Relaxed structures: Fm-3m ZrN(100) on Pca21 HfO2(100)

5 cells of ZrN(100) on 2 of HfO2(100), with [01-3] along [011]; the film is strained by −1.6% and −2.1% in the plane and +0.8% along its normal. The learned potential PET-MAD placed the film on the substrate, for up to three pairs of terminations. DFT then relaxed up to 6 Å on each side of the interface, with the rest of the substrate held and the rest of the film rigid, and the same atoms of each slab alone.

The strained slab of Fm-3m ZrN(100) alone (30 N and 30 Zr atoms), relaxed in r2SCAN+rVV10:
60
Lattice="5.0147 5.0371 0 -5.0147 5.0371 0 0 0 25.6" pbc="T T F"
N 0.095 2.39 6.984
N 3.104 3.397 6.984
N -3.917 4.405 6.984
N -0.908 5.412 6.984
N 2.1 6.42 6.984
Zr -1.911 3.397 7.138
Zr 1.098 4.405 7.138
Zr 4.106 5.412 7.138
Zr -2.914 6.42 7.138
Zr 0.095 7.427 7.138
N -1.911 3.397 9.315
N 1.097 4.405 9.315
N 4.106 5.412 9.315
N -2.914 6.42 9.315
N 0.095 7.427 9.315
Zr 0.095 2.39 9.364
Zr 3.103 3.397 9.364
Zr -3.917 4.405 9.364
Zr -0.908 5.412 9.364
Zr 2.1 6.42 9.364
N 0.094 2.39 11.646
Zr -1.911 3.397 11.646
N 3.103 3.397 11.646
N -3.917 4.405 11.646
Zr 1.098 4.405 11.646
N -0.908 5.412 11.646
Zr 4.106 5.412 11.646
Zr -2.914 6.419 11.646
N 2.1 6.42 11.646
Zr 0.095 7.427 11.646
Zr 0.094 2.39 13.954
N -1.911 3.397 13.954
Zr 3.103 3.397 13.954
Zr -3.917 4.405 13.954
N 1.098 4.405 13.954
Zr -0.908 5.412 13.954
N 4.106 5.412 13.954
N -2.914 6.419 13.954
Zr 2.1 6.42 13.954
N 0.095 7.427 13.954
Zr -1.91 3.396 16.243
Zr 1.099 4.403 16.243
Zr 4.108 5.411 16.243
Zr -2.913 6.418 16.243
Zr 0.096 7.426 16.243
N 0.094 2.388 16.277
N 3.103 3.395 16.277
N -3.918 4.403 16.277
N -0.909 5.41 16.277
N 2.1 6.418 16.277
Zr 0.095 2.39 18.445
Zr 3.103 3.397 18.445
Zr -3.917 4.404 18.445
Zr -0.908 5.412 18.445
Zr 2.1 6.419 18.445
N -1.913 3.397 18.664
N 1.095 4.404 18.664
N 4.104 5.412 18.664
N -2.916 6.419 18.664
N 0.093 7.426 18.664
